Relaxed point defects in DyNbO4 (I41/a)

Each is one defect in a periodic cell, named by the atoms that it adds and removes. Nearby atoms may have rearranged, and its site needn't be the most stable one. Unless it was free, the lattice is the bulk crystal's, which may come from another functional.

One interstitial Fe atom (Dy10FeNb10O40, atomic moments summing to 2 μB), loosely relaxed in r2SCAN:
61
Lattice="7.7867 2.5956 -5.4826 -2.5956 7.7867 -5.4826 7.7867 2.5956 5.4826" pbc="T T T"
O 6.199 10.363 -7.854
O 4.192 7.847 -7.846
Nb 5.181 9.118 -6.853
Dy 7.779 6.478 -6.83
O 9.036 9.974 -5.951
O 1.322 8.171 -5.872
O 6.418 8.088 -5.833
O 1.307 5.534 -5.124
O 6.432 5.502 -5.096
O 3.865 7.448 -5.122
O 9.039 7.389 -5.074
O -1.251 7.47 -5.092
O 6.49 10.7 -5.131
O 11.719 10.786 -5.074
Fe 10.38 9.088 -4.709
Dy 2.574 3.853 -4.121
Dy 7.788 3.894 -4.08
Nb 0.013 6.467 -4.105
Nb 5.167 6.515 -4.114
Dy 2.613 9.13 -4.121
Dy 7.677 9.051 -4.107
Nb 10.373 6.458 -4.032
Nb 10.386 11.712 -4.025
O 11.352 7.907 -3.169
O 9.398 10.264 -3.17
O -0.967 5.214 -3.075
O 4.145 5.252 -3.112
O 1.047 7.73 -3.113
O 6.15 7.759 -3.079
O 6.202 2.624 -3.032
O 9.384 5.155 -3.041
O 3.588 2.522 -2.408
O 1.577 5.061 -2.429
O 6.79 5.201 -2.366
O 11.992 5.267 -2.401
O 8.776 7.721 -2.364
O 3.609 7.918 -2.429
O 13.911 7.824 -2.342
O 6.847 10.34 -2.343
Nb 2.592 6.492 -1.641
Nb 2.567 1.289 -1.36
Dy 5.159 3.92 -1.359
Dy 10.414 3.871 -1.359
Nb 7.79 6.458 -1.361
Dy 10.375 9.085 -1.356
Nb 13.002 6.503 -1.346
Dy 5.191 9.092 -1.347
O 3.935 5.605 -0.468
O 1.281 2.242 -0.353
O 14.3 5.55 -0.357
O 11.647 7.413 -0.382
O 6.543 7.48 -0.35
O 6.511 2.302 -0.329
O 9.064 5.488 -0.327
O 3.874 2.989 0.372
O 11.709 4.811 0.37
O 6.487 4.878 0.354
Nb 7.785 3.893 1.327
Dy 5.291 6.52 1.378
O 6.84 2.653 2.385
O 8.738 5.128 2.394

One interstitial Fe atom (Dy10FeNb10O40, charge +1, atomic moments summing to 1 μB), relaxed in r2SCAN:
61
Lattice="7.7867 2.5956 -5.4826 -2.5956 7.7867 -5.4826 7.7867 2.5956 5.4826" pbc="T T T"
O 4.181 7.885 -7.845
O 6.19 10.368 -7.845
Dy 7.76 6.469 -6.833
Nb 5.185 9.125 -6.83
O 1.339 8.168 -5.885
O 9.122 9.958 -5.917
O 6.423 8.083 -5.829
O 1.31 5.528 -5.123
O 6.417 5.49 -5.098
O 9.008 7.354 -5.061
O -1.231 7.486 -5.097
O 3.869 7.453 -5.12
O 6.501 10.687 -5.13
O 11.743 10.814 -5.057
Fe 10.383 9.091 -4.689
Dy 2.572 3.84 -4.123
Dy 7.788 3.895 -4.076
Nb 0.019 6.466 -4.109
Nb 5.164 6.512 -4.114
Dy 7.67 9.025 -4.101
Dy 2.615 9.142 -4.124
Nb 10.34 6.443 -4.036
Nb 10.418 11.733 -4.028
O 11.283 8 -3.285
O 9.474 10.17 -3.289
O -0.96 5.221 -3.073
O 4.13 5.261 -3.089
O 1.058 7.721 -3.092
O 6.143 7.755 -3.075
O 6.172 2.664 -3.038
O 9.408 5.125 -3.043
O 3.603 2.468 -2.423
O 1.578 5.067 -2.433
O 6.793 5.202 -2.359
O 11.977 5.315 -2.417
O 8.789 7.687 -2.365
O 3.606 7.912 -2.429
O 13.865 7.832 -2.34
O 6.897 10.331 -2.34
Nb 2.591 6.491 -1.662
Dy 5.151 3.925 -1.352
Dy 10.421 3.865 -1.353
Dy 5.213 9.101 -1.35
Dy 10.378 9.085 -1.355
Nb 2.557 1.293 -1.331
Nb 7.788 6.45 -1.344
Nb 13.013 6.495 -1.322
O 3.844 5.618 -0.43
O 11.635 7.413 -0.394
O 1.266 2.253 -0.34
O 6.501 2.319 -0.324
O 9.072 5.47 -0.324
O 14.311 5.535 -0.34
O 6.543 7.487 -0.346
O 3.839 2.984 0.364
O 11.737 4.812 0.363
O 6.474 4.89 0.355
Nb 7.785 3.893 1.313
Dy 5.301 6.547 1.385
O 6.85 2.662 2.394
O 8.726 5.12 2.4

One interstitial Fe atom (Dy10FeNb10O40, charge +3, atomic moments summing to 1 μB), loosely relaxed in r2SCAN:
61
Lattice="7.7867 2.5956 -5.4826 -2.5956 7.7867 -5.4826 7.7867 2.5956 5.4826" pbc="T T T"
O 6.167 10.314 -7.855
O 4.209 7.872 -7.827
Dy 7.763 6.454 -6.838
Nb 5.216 9.067 -6.79
O 9.164 9.89 -5.994
O 1.354 8.147 -5.926
O 6.476 8.022 -5.782
O 1.279 5.508 -5.152
O 3.914 7.432 -5.152
O 6.424 5.416 -5.123
O -1.241 7.536 -5.129
O 6.513 10.653 -5.13
O 9.217 7.559 -4.978
O 11.545 10.578 -4.981
Fe 10.382 9.063 -4.748
Dy 2.525 3.818 -4.173
Dy 2.659 9.119 -4.173
Dy 7.781 3.877 -4.077
Nb 10.408 6.285 -4.051
Nb -0.018 6.451 -4.149
Nb 5.202 6.492 -4.135
Dy 7.63 9.02 -4.058
Nb 10.352 11.849 -4.055
O 11.246 7.993 -3.391
O 9.526 10.128 -3.398
O 6.137 2.708 -3.066
O 9.426 5.045 -3.068
O -0.941 5.207 -3.058
O 4.112 5.257 -3.133
O 1.072 7.678 -3.133
O 6.136 7.741 -3.052
O 3.648 2.355 -2.508
O 1.583 5.023 -2.48
O 11.92 5.382 -2.51
O 3.614 7.906 -2.489
O 6.798 5.227 -2.372
O 8.771 7.662 -2.347
O 13.853 7.808 -2.303
O 6.907 10.328 -2.306
Nb 2.59 6.472 -1.811
Dy 10.375 3.816 -1.378
Dy 5.187 3.934 -1.376
Dy 5.208 9.085 -1.357
Dy 10.384 9.063 -1.388
Nb 2.57 1.296 -1.311
Nb 7.756 6.474 -1.311
Nb 12.999 6.452 -1.32
O 3.808 5.65 -0.511
O 11.617 7.377 -0.448
O 6.536 2.321 -0.331
O 1.373 2.399 -0.257
O 9.027 5.43 -0.336
O 14.189 5.352 -0.254
O 6.504 7.525 -0.295
O 3.898 2.94 0.291
O 11.662 4.804 0.295
O 6.452 4.887 0.353
Nb 7.779 3.877 1.29
Dy 5.341 6.525 1.427
O 6.85 2.669 2.418
O 8.71 5.087 2.411

One interstitial C atom (CDy10Nb10O40, charge -4), relaxed in r2SCAN:
61
Lattice="7.7867 2.5956 -5.4826 -2.5956 7.7867 -5.4826 7.7867 2.5956 5.4826" pbc="T T T"
O 6.817 7.921 -8.507
O 6.192 10.395 -8.019
O 4.325 7.63 -7.729
Dy 7.811 6.532 -6.855
Nb 5.26 9.105 -6.928
O 3.715 9.804 -6.09
O 1.239 8.035 -5.903
O 4.021 4.926 -5.793
O 6.405 8.017 -5.814
O 8.907 10.023 -5.833
O 6.158 10.491 -5.511
O -1.358 7.386 -5.158
O 1.216 5.455 -5.05
O 6.661 5.562 -5.066
O 9.174 7.5 -5.082
O 3.735 7.346 -4.988
O 11.412 10.667 -5.036
Dy 7.807 3.853 -4.208
Nb 5.203 6.437 -4.203
Nb 10.474 6.445 -4.153
Dy 2.639 9.113 -4.17
Dy 2.647 3.795 -4.066
Nb -0.025 6.566 -4.125
Dy 7.69 9.147 -4.064
Nb 10.025 11.709 -4.004
O 6.185 2.558 -3.271
O 9.512 5.099 -3.294
O 0.93 7.872 -3.191
O 4.408 5.153 -3.092
O 5.966 7.767 -3.125
O 11.316 7.72 -3.039
O 9.523 10.092 -3.013
O 12.004 5.206 -2.504
O 3.844 2.632 -2.345
O 7.01 5.168 -2.349
O 1.793 5.262 -2.255
O 8.563 7.724 -2.258
O 13.86 7.881 -2.268
O 6.591 10.232 -2.321
O 3.384 7.794 -2.248
Nb 2.654 1.218 -1.623
Dy 10.374 3.877 -1.385
Nb 12.968 6.436 -1.406
Dy 5.392 3.918 -1.332
Dy 5.049 9.007 -1.335
Dy 10.371 9.012 -1.298
Nb 7.754 6.417 -1.155
Nb 2.618 6.51 -1.119
O 1.389 2.253 -0.624
O 14.472 5.671 -0.57
O 9.337 5.604 -0.482
O 4.026 5.507 -0.274
O 6.339 7.416 -0.3
O 12.005 5.054 0.031
O 4.008 2.969 0.329
O 6.787 4.844 0.318
Nb 8.252 3.852 1.519
Dy 5.235 6.466 1.469
C 10.328 3.91 1.645
O 6.851 2.594 2.239
O 8.453 5.7 2.192

One interstitial C atom (CDy10Nb10O40, charge -3, atomic moments summing to 0.9 μB), loosely relaxed in r2SCAN:
61
Lattice="7.7867 2.5956 -5.4826 -2.5956 7.7867 -5.4826 7.7867 2.5956 5.4826" pbc="T T T"
O 6.104 10.438 -7.887
O 4.344 7.645 -7.822
Dy 7.847 6.493 -6.859
Nb 5.19 9.074 -6.929
O 3.817 9.915 -5.968
O 6.497 8.206 -5.86
O 9.021 10.198 -5.855
O 1.108 7.968 -5.662
O 11.724 10.608 -5.261
O 1.269 5.515 -5.079
O 6.543 5.615 -5.134
O -1.453 7.366 -5.105
O 3.856 7.441 -5.113
O 9.069 7.566 -5.139
Nb 10.373 6.437 -4.3
Nb 10.369 11.721 -4.306
Dy 7.795 3.93 -4.206
Nb -0.033 6.547 -4.155
Nb 5.201 6.517 -4.161
Dy 2.604 3.961 -4.113
Dy 2.527 9.007 -4.122
Dy 7.738 9.242 -4.08
O 9.915 9.729 -3.539
O 6.176 2.596 -3.214
O 4.331 5.191 -3.178
O 9.41 5.277 -3.156
O -0.944 5.205 -3.139
O 11.394 7.541 -3.114
O 0.851 7.809 -3.075
O 6.116 7.826 -3.133
C 9.285 10.838 -2.895
O 11.993 5.054 -2.384
O 6.862 5.187 -2.402
O 3.499 7.703 -2.396
O 13.992 7.691 -2.382
O 6.523 10.567 -2.397
O 3.409 2.922 -2.283
O 1.686 5.3 -2.32
O 8.623 7.918 -2.316
Nb 2.755 1.274 -1.512
Dy 5.235 3.848 -1.423
Dy 10.293 3.945 -1.373
Nb 12.857 6.44 -1.443
Nb 7.769 6.516 -1.397
Dy 5.119 9.08 -1.407
Dy 10.325 9.14 -1.373
Nb 2.583 6.537 -1.224
O 9.117 5.635 -0.444
O 14.224 5.557 -0.435
O 6.437 7.383 -0.388
O 11.7 7.552 -0.422
O 1.349 2.343 -0.344
O 3.866 5.408 -0.336
O 11.653 5.039 0.242
O 3.956 2.843 0.324
O 9.008 3.029 0.359
O 6.478 4.766 0.396
Dy 5.176 6.421 1.353
Nb 7.764 3.884 1.549
O 6.695 2.479 2.319
O 8.706 5.374 2.293

One interstitial C atom (CDy10Nb10O40, charge +3, atomic moments summing to 0.9 μB), loosely relaxed in r2SCAN:
61
Lattice="7.7867 2.5956 -5.4826 -2.5956 7.7867 -5.4826 7.7867 2.5956 5.4826" pbc="T T T"
O 6.615 7.927 -8.516
O 6.131 10.565 -7.266
Nb 5.071 8.589 -7.201
Dy 7.853 6.571 -6.823
O 3.944 5.006 -5.862
O 1.188 8.071 -5.915
O 6.44 8.075 -5.832
O 8.964 10.143 -5.819
O 3.874 7.625 -5.39
O 6.534 5.489 -5.189
O 9.116 7.542 -5.205
O 11.552 10.604 -5.198
O 1.254 5.512 -5.134
O -1.387 7.364 -5.021
Nb 10.449 6.41 -4.347
Nb 5.163 6.544 -4.35
Dy 7.852 3.937 -4.167
Dy 2.644 3.979 -4.118
Nb -0.006 6.48 -4.124
Dy 2.541 8.996 -4.135
Dy 7.704 9.026 -4.13
Nb 10.355 11.627 -4.126
O 4.362 5.227 -3.232
O 9.559 5.175 -3.229
O 11.269 7.606 -3.198
O 6.009 7.732 -3.176
O 0.769 7.908 -3.177
O 6.395 2.261 -3.05
O 9.289 10.423 -3.13
O 11.835 9.924 -2.574
O 3.707 2.596 -2.503
O 12.211 5.233 -2.371
O 1.571 5.354 -2.45
O 3.396 7.74 -2.384
O 8.554 7.804 -2.431
O 6.694 10.49 -2.435
O 6.99 5.055 -2.34
Nb 2.647 1.331 -1.51
Dy 5.22 3.941 -1.499
Dy 10.607 4.123 -1.411
Nb 7.799 6.451 -1.353
Dy 5.165 8.993 -1.378
Dy 10.207 8.951 -1.45
Nb 2.508 6.524 -1.273
Nb 13.01 6.467 -1.217
C 8.226 2.873 -0.591
O 3.876 5.428 -0.452
O 9.28 5.683 -0.477
O 1.449 2.312 -0.381
O 7.021 2.448 -0.414
O 14.392 5.523 -0.36
O 6.448 7.369 -0.37
O 4.117 2.889 0.256
O 11.88 5.046 0.3
O 8.971 3.239 0.381
O 6.605 4.82 0.397
Dy 5.12 6.357 1.224
Nb 7.562 4.061 1.833
O 6.85 2.41 2.32
O 8.868 5.308 2.455
O 6.264 5.072 3.057

One interstitial C atom (CDy24Nb24O96, charge +2), loosely relaxed in r2SCAN:
145
Lattice="7.7867 7.7867 5.4826 7.7867 -7.7867 -5.4826 -5.1911 5.1911 -10.9652" pbc="T T T"
Dy 2.637 -1.041 -15.314
O 4.271 0.068 -14.12
O 3.246 -2.187 -13.41
O 1.601 0.038 -13.419
Nb 2.58 1.283 -12.363
Dy 5.199 -1.28 -12.33
O 3.909 0.358 -11.374
O 1.314 2.249 -11.344
O 6.613 2.366 -11.214
O 6.501 -0.274 -10.656
O 3.884 -2.266 -10.606
O 1.32 -0.341 -10.626
O -1.268 2.918 -10.619
O 3.941 2.946 -10.56
O 1.281 4.846 -10.59
O -3.954 4.908 -10.589
O 6.469 4.863 -10.634
O 9.151 3.012 -10.453
Nb 7.797 -1.296 -9.682
Nb 7.632 3.767 -9.655
Nb -2.615 3.885 -9.688
Dy 5.261 -3.866 -9.593
Nb 2.571 -1.343 -9.599
Dy 5.138 1.246 -9.588
Dy 0.046 1.314 -9.593
Nb 2.616 3.918 -9.608
Dy -0.029 6.475 -9.582
Dy 5.186 6.48 -9.588
O 8.998 5.142 -8.659
O 6.889 -2.572 -8.634
O 8.739 -0.087 -8.589
O 3.523 -0.037 -8.607
O 6.873 2.454 -8.604
O 1.733 2.576 -8.622
O -1.798 5.202 -8.599
O 6.849 7.701 -8.6
O 1.633 7.784 -8.55
O 3.596 5.164 -8.547
O 6.173 -5.15 -7.883
O 4.251 -2.637 -7.858
O 0.967 -0.002 -7.85
O 6.08 -0.026 -7.867
O -0.888 2.606 -7.859
C 10.041 4.818 -7.918
O 6.35 5.038 -7.943
O 0.926 5.179 -7.868
O 4.333 2.553 -7.794
O -0.952 7.786 -7.844
O 4.258 7.769 -7.826
O 9.447 2.27 -7.664
Dy 7.812 -3.816 -6.911
Dy 2.611 6.467 -6.853
Nb 5.144 -1.321 -6.842
Dy 7.692 1.133 -6.825
Dy 2.627 1.289 -6.843
Nb 0.032 3.884 -6.813
Nb 5.258 3.875 -6.83
Dy 7.764 6.527 -6.792
Nb -0.005 9.063 -6.824
Nb 5.177 9.083 -6.82
Nb 10.171 3.392 -6.356
O 6.535 -2.172 -5.903
O 6.574 2.934 -5.851
O 1.395 2.965 -5.883
O 3.955 4.846 -5.852
O 3.862 -0.374 -5.825
O 9.112 -0.346 -5.816
O 11.905 2.944 -5.846
O -1.256 4.91 -5.841
O 6.507 8.129 -5.85
O 1.311 8.156 -5.822
O 3.922 10.092 -5.807
O 9.029 4.837 -5.727
O 6.441 -4.735 -5.196
O 3.903 -2.954 -5.11
O 9.068 -2.936 -5.101
O 1.307 0.34 -5.114
O 11.711 0.349 -5.097
O 6.462 0.351 -5.051
O 3.948 2.239 -5.094
O -1.185 2.288 -5.149
O 1.348 5.531 -5.136
O 6.472 5.537 -5.122
O 3.905 7.462 -5.112
O 9.171 2.246 -4.997
Nb 5.159 -3.9 -4.065
Nb 10.426 -3.835 -4.135
Dy 2.577 -1.321 -4.098
Dy 7.763 -1.314 -4.097
Nb 0.025 1.283 -4.093
Dy 2.643 3.891 -4.118
Nb 5.193 6.503 -4.097
Dy 2.622 9.067 -4.061
Nb 5.178 1.289 -4.024
Dy 7.741 3.904 -4.025
Nb 10.494 1.165 -3.936
O 6.115 -2.566 -3.122
O 4.178 -0.009 -3.052
O 0.987 2.602 -3.146
O 6.153 2.602 -3.057
O 11.37 2.614 -3.096
O 4.275 5.191 -3.094
O 9.422 5.178 -3.059
O 6.178 7.798 -3.121
O 4.243 10.45 -3.115
O 11.35 -2.585 -3.041
O 9.386 -0.064 -3.045
O 3.561 -2.667 -2.394
O 8.707 -2.58 -2.352
O 1.601 -0.007 -2.389
O 6.793 0.018 -2.359
O 11.912 0.084 -2.441
O 3.6 2.569 -2.394
O 1.724 5.162 -2.354
O 3.6 7.774 -2.357
O 8.754 2.553 -2.327
O 6.841 5.199 -2.336
Dy 5.19 -1.315 -1.362
Nb 2.621 1.273 -1.426
Nb 12.97 1.353 -1.428
Nb 2.615 6.491 -1.357
Nb 7.818 6.494 -1.351
Dy 5.29 9.074 -1.388
Dy 10.348 -1.316 -1.344
Nb 7.759 1.285 -1.33
Dy 5.198 3.9 -1.333
Dy 10.375 3.885 -1.349
O 1.342 2.317 -0.478
O 14.233 0.412 -0.397
O 11.666 2.23 -0.384
O 3.852 0.318 -0.346
O 9.045 0.317 -0.317
O 6.484 2.255 -0.321
O 3.883 5.533 -0.312
O 9.083 5.522 -0.332
O 6.513 7.437 -0.342
O 3.92 2.947 0.375
O 9.095 2.929 0.404
O 6.481 4.835 0.42
Nb 7.788 3.872 1.398
Dy 5.219 6.473 1.398
O 8.718 5.172 2.418
O 6.782 7.816 2.403
O 6.124 5.211 3.194
Dy 7.77 6.516 4.144

One interstitial C atom (CDy24Nb24O96, charge +4), relaxed in r2SCAN:
145
Lattice="7.7867 7.7867 5.4826 7.7867 -7.7867 -5.4826 -5.1911 5.1911 -10.9652" pbc="T T T"
Dy 2.619 -1.242 -15.078
O 4.308 0.029 -14.099
O 1.75 -0.114 -13.253
O 3.545 -2.366 -12.705
Nb 2.653 1.333 -12.373
Dy 5.455 -1.04 -12.347
C 3.039 -2.284 -11.521
O 4.014 0.468 -11.406
O 1.333 2.204 -11.329
O 6.531 2.326 -11.32
O 9.072 2.803 -10.665
O 6.594 -0.249 -10.585
O -1.262 2.923 -10.599
O 3.905 2.976 -10.598
O 1.349 4.84 -10.578
O 6.568 4.876 -10.576
O 3.752 -1.938 -10.527
O 1.302 -0.376 -10.469
O -3.909 4.844 -10.46
Nb 7.774 -1.402 -9.614
Dy -0.012 1.345 -9.59
Dy 5.187 1.325 -9.598
Nb 7.816 3.817 -9.648
Nb -2.511 3.934 -9.6
Nb 2.609 3.857 -9.556
Dy 0.059 6.517 -9.616
Dy 5.226 6.481 -9.602
Dy 5.208 -3.957 -9.548
Nb 2.292 -1.118 -9.085
O 1.769 7.745 -8.652
O 6.799 -2.66 -8.578
O 8.774 -0.216 -8.572
O 1.633 2.552 -8.563
O 6.839 2.589 -8.605
O 3.602 5.156 -8.577
O -1.744 5.296 -8.583
O 6.948 7.746 -8.639
O 3.579 0.104 -8.476
O 9.059 4.763 -8.443
O 9.342 2.114 -7.984
O 4.101 -2.52 -7.933
O 6.103 -0.068 -7.863
O 4.247 2.611 -7.862
O -1.072 2.711 -7.907
O 6.282 5.201 -7.886
O -0.784 7.895 -7.877
O 6.099 -5.213 -7.848
O 1.032 -0.153 -7.791
O 0.903 5.171 -7.842
O 4.336 7.738 -7.836
Nb 10.293 3.401 -7.134
Dy 7.797 -3.922 -6.858
Dy 7.655 1.164 -6.864
Nb 5.246 3.911 -6.919
Dy 2.651 6.432 -6.882
Dy 7.776 6.569 -6.868
Nb 5.218 9.084 -6.86
Nb 5.133 -1.337 -6.837
Dy 2.626 1.347 -6.767
Nb -0.038 3.911 -6.798
Nb 0.11 9.164 -6.774
O 6.505 2.944 -5.884
O 11.686 3.001 -5.911
O 3.98 4.813 -5.857
O 9.618 5.053 -5.881
O 1.408 8.078 -5.898
O 6.559 8.15 -5.877
O 6.455 -2.276 -5.849
O 3.917 -0.339 -5.784
O 9.136 -0.264 -5.839
O 1.261 2.924 -5.843
O -1.337 4.926 -5.812
O 3.968 10.034 -5.782
O 9.174 2.485 -5.406
O 3.905 -2.94 -5.172
O 9.082 -2.918 -5.157
O 6.533 -4.873 -5.109
O 1.306 0.319 -5.074
O 6.507 0.354 -5.064
O 11.741 0.431 -5.081
O 3.875 2.22 -5.076
O -1.288 2.294 -5.139
O 1.3 5.47 -5.148
O 6.649 5.55 -5.092
O 3.997 7.37 -5.139
Nb 5.21 -3.873 -4.163
Nb 10.405 -3.837 -4.159
Nb 10.341 1.34 -4.234
Dy 2.642 8.918 -4.217
Dy 2.616 -1.32 -4.072
Dy 7.808 -1.301 -4.12
Nb -0.004 1.29 -4.116
Nb 5.158 1.259 -4.078
Dy 7.696 3.793 -4.069
Dy 2.615 3.872 -4.103
Nb 5.282 6.451 -4.098
O 9.48 0.039 -3.188
O 11.268 2.611 -3.198
O 6.201 -2.66 -3.102
O 11.333 -2.549 -3.147
O 0.943 2.568 -3.111
O 6.103 2.588 -3.102
O 4.272 5.174 -3.14
O 6.173 7.822 -3.105
O 4.253 -0.034 -3.044
O 9.321 5.043 -3.043
O 3.967 10.653 -3.019
O 3.612 -2.643 -2.4
O 8.768 -2.543 -2.406
O 6.87 -0.037 -2.35
O 8.711 2.521 -2.448
O 3.55 2.555 -2.364
O 1.681 5.114 -2.365
O 6.781 5.201 -2.365
O 3.582 7.798 -2.374
O 1.689 -0.052 -2.294
O 12.087 -0.027 -2.322
Dy 5.237 -1.332 -1.362
Dy 10.401 -1.273 -1.39
Nb 7.791 1.271 -1.35
Dy 10.377 3.801 -1.378
Dy 5.149 3.883 -1.362
Nb 2.571 6.493 -1.416
Dy 5.237 9.07 -1.36
Nb 13.03 1.238 -1.31
Nb 2.627 1.271 -1.327
Nb 7.713 6.358 -1.221
O 9.15 0.373 -0.398
O 1.301 2.217 -0.36
O 11.711 2.233 -0.389
O 6.497 2.273 -0.373
O 3.885 5.586 -0.386
O 3.878 0.271 -0.281
O 9.106 5.484 -0.315
O 6.507 7.5 -0.32
O 14.3 0.275 -0.243
O 6.571 4.94 0.306
O 3.909 2.942 0.352
O 9.119 2.926 0.356
Nb 7.835 3.899 1.346
Dy 5.192 6.516 1.397
O 8.797 5.125 2.432
O 6.868 7.801 2.43
O 6.201 5.191 3.075
Dy 7.833 6.474 4.145

One interstitial C atom (CDy24Nb24O96), relaxed in r2SCAN:
145
Lattice="7.7867 7.7867 5.4826 7.7867 -7.7867 -5.4826 -5.1911 5.1911 -10.9652" pbc="T T T"
Dy 2.522 -1.301 -15.108
O 4.253 -0.139 -14.078
O 3.214 -2.85 -13.479
O 1.655 -0.015 -13.322
Dy 5.241 -1.402 -12.345
Nb 2.605 1.255 -12.295
O 3.892 0.241 -11.322
O 1.32 2.252 -11.327
O 6.502 2.257 -11.284
O 3.877 -2.423 -10.689
O 6.445 -0.393 -10.617
O 1.293 -0.296 -10.594
O -1.228 2.91 -10.589
O 3.886 2.907 -10.604
O 1.307 4.843 -10.582
O 6.432 4.845 -10.62
O -3.853 4.929 -10.635
O 9.109 2.997 -10.538
Nb 2.602 -1.339 -9.703
Nb -2.423 4.114 -9.684
Dy 5.267 -3.931 -9.552
Nb 7.799 -1.291 -9.623
Dy -0.013 1.309 -9.578
Dy 5.184 1.267 -9.593
Nb 2.603 3.89 -9.593
Nb 7.73 3.911 -9.604
Dy 5.203 6.496 -9.58
Dy 0.106 6.561 -9.592
O 8.557 5.305 -8.677
O 6.897 -2.589 -8.585
O 3.513 -0.062 -8.64
O 8.677 0.047 -8.62
O 1.625 2.617 -8.574
O 6.822 2.612 -8.554
O 3.551 5.2 -8.617
O -1.452 5.376 -8.61
O 1.672 7.838 -8.564
O 6.818 7.838 -8.542
O 4.308 -2.638 -7.851
O -0.982 2.629 -7.859
O 4.23 2.576 -7.86
O -0.97 7.83 -7.854
O 4.238 7.814 -7.864
O 6.218 -5.199 -7.839
O 0.91 0.047 -7.806
O 6.103 0.014 -7.84
C -3.563 3.912 -7.849
O 1.021 5.218 -7.832
O 6.091 5.212 -7.821
O 9.454 2.558 -7.732
Dy 2.598 1.294 -6.855
Nb 0.056 3.895 -6.884
Nb -0.012 9.11 -6.854
Nb 5.208 9.106 -6.861
Dy 7.837 -3.851 -6.835
Nb 5.197 -1.311 -6.836
Dy 7.764 1.274 -6.836
Nb 5.196 3.867 -6.845
Dy 2.624 6.505 -6.841
Dy 7.772 6.491 -6.835
Nb 10.341 3.656 -6.5
O 6.542 -2.209 -5.853
O 9.066 -0.35 -5.853
O 3.891 -0.339 -5.859
O 1.339 2.964 -5.859
O 3.904 4.836 -5.86
O 3.872 10.008 -5.895
O 6.516 2.956 -5.827
O -1.209 4.823 -5.815
O 9.078 4.951 -5.768
O 1.263 8.139 -5.843
O 6.442 8.113 -5.811
O 11.665 2.629 -5.473
O 6.506 -4.796 -5.095
O 9.134 -2.967 -5.052
O 3.932 -2.895 -5.115
O 11.648 0.187 -5.073
O 1.31 0.36 -5.1
O 6.508 0.357 -5.091
O -1.241 2.218 -5.092
O 3.912 2.254 -5.101
O 9.163 2.329 -5.081
O 1.367 5.571 -5.079
O 6.496 5.558 -5.086
O 3.843 7.436 -5.08
Nb 5.192 -3.881 -4.091
Dy 2.627 -1.262 -4.1
Dy 7.819 -1.301 -4.097
Nb 0.048 1.303 -4.051
Nb 5.213 1.313 -4.094
Nb 10.495 1.31 -4.066
Dy 2.632 3.925 -4.093
Dy 7.787 3.941 -4.081
Nb 5.197 6.531 -4.115
Dy 2.546 9.088 -4.122
Nb 10.39 -3.956 -4.037
O 4.1 10.565 -3.291
O 6.158 -2.586 -3.105
O 11.365 -2.629 -3.068
O 4.274 0.011 -3.088
O 9.447 0.016 -3.116
O 6.166 2.61 -3.097
O 0.991 2.651 -3.103
O 4.287 5.216 -3.102
O 9.488 5.229 -3.094
O 6.11 7.832 -3.089
O 11.423 2.523 -2.93
O 8.778 -2.682 -2.365
O 3.565 -2.559 -2.366
O 6.872 -0.007 -2.367
O 12.035 -0.01 -2.366
O 1.653 0.063 -2.383
O 8.776 2.634 -2.371
O 3.572 2.593 -2.337
O 1.716 5.231 -2.32
O 6.882 5.203 -2.343
O 3.531 7.869 -2.328
Dy 5.227 -1.303 -1.359
Dy 10.378 -1.306 -1.37
Nb 7.827 1.312 -1.398
Nb 12.955 1.333 -1.383
Dy 5.219 3.906 -1.359
Nb 2.599 1.32 -1.326
Dy 10.413 3.916 -1.34
Nb 2.659 6.523 -1.305
Nb 7.806 6.506 -1.329
Dy 5.238 9.084 -1.306
O 9.098 0.356 -0.376
O 14.264 0.376 -0.406
O 6.521 2.25 -0.396
O 1.282 2.271 -0.374
O 3.957 5.513 -0.361
O 6.46 7.425 -0.361
O 3.868 0.284 -0.31
O 11.73 2.286 -0.289
O 9.114 5.549 -0.34
O 3.885 2.92 0.377
O 9.121 2.952 0.376
O 6.528 4.827 0.396
Nb 7.852 3.918 1.396
Dy 5.221 6.447 1.401
O 8.769 5.243 2.381
O 6.864 7.767 2.374
O 6.167 5.221 3.158
Dy 7.803 6.513 4.132
